RbMn2AsSe (I-4m2)

This crystal was built from RbCd2AsSe (I-4m2; itself a randomly generated crystal) by replacing Cd by Mn.

The geometry is from PBEsol (GPAW, 550 eV cutoff) under symmetry constraints. Single-point runs followed with SCAN (VASP). Values from the machine-learned potential MACE-MPA-0 and LDA (VASP) follow a separate relaxation.

Computing times, on virtual CPUs of a shared server
Method | k-points | One run
PBEsol (GPAW) | 8×8×8 | 2.2 min on 8 CPUs
LDA (VASP) | 8×8×8 | not given
SCAN (VASP) | 8×8×8 | not given
MACE-MPA-0 | n/a | under 1 s on 1 CPU
One run is the wall time to compute the 5-atom cell from scratch, at fixed geometry with those k-points, plus any analysis of its bands, orbitals and charges, which differs between methods.

A machine-learned potential finds that this structure, once disturbed, distorts and gains at least 32 meV per atom. The density of states is a broadened average over interpolated bands, and can be 20% or more from the value at the Fermi level itself. The formation energy's elemental references include antiferromagnetic fcc Mn. Bulk RbMn2AsSe was computed with parallel spins. At its relaxed geometry under PBEsol, the lower of two antiparallel starts ends about 175 meV per magnetic atom lower, so the moment, gap and stability given are not the ground state's.

{"space_group": "I-4m2 (No. 119)", "abc_angstrom": [4.641, 4.641, 12.549], "angles": [90, 90, 90], "sites": [["As", "2b", 0, 0, 0.5], ["Se", "2c", 0, 0.5, 0.25], ["Rb", "2d", 0.5, 0, 0.25], ["Mn", "4f", 0, 0.5, 0.0592]]}

Formation energy (eV/atom): PBEsol gives 0.014, MACE-MPA-0 gives −0.222, LDA gives 0.167
Spin moment per atom (μB): PBEsol gives 1.67, SCAN gives 1.82, LDA gives 1.55
Volume per atom (Å³): PBEsol gives 27.02, MACE-MPA-0 gives 29.05, LDA gives 25.18
Density of states at E_F (states/eV per atom): PBEsol gives 0.59, SCAN gives 0.51, LDA gives 1.05

It has no band gap in PBEsol, and the states at the Fermi level are mainly Mn d.

At 0 K, MACE-MPA-0 finds it unstable against strain.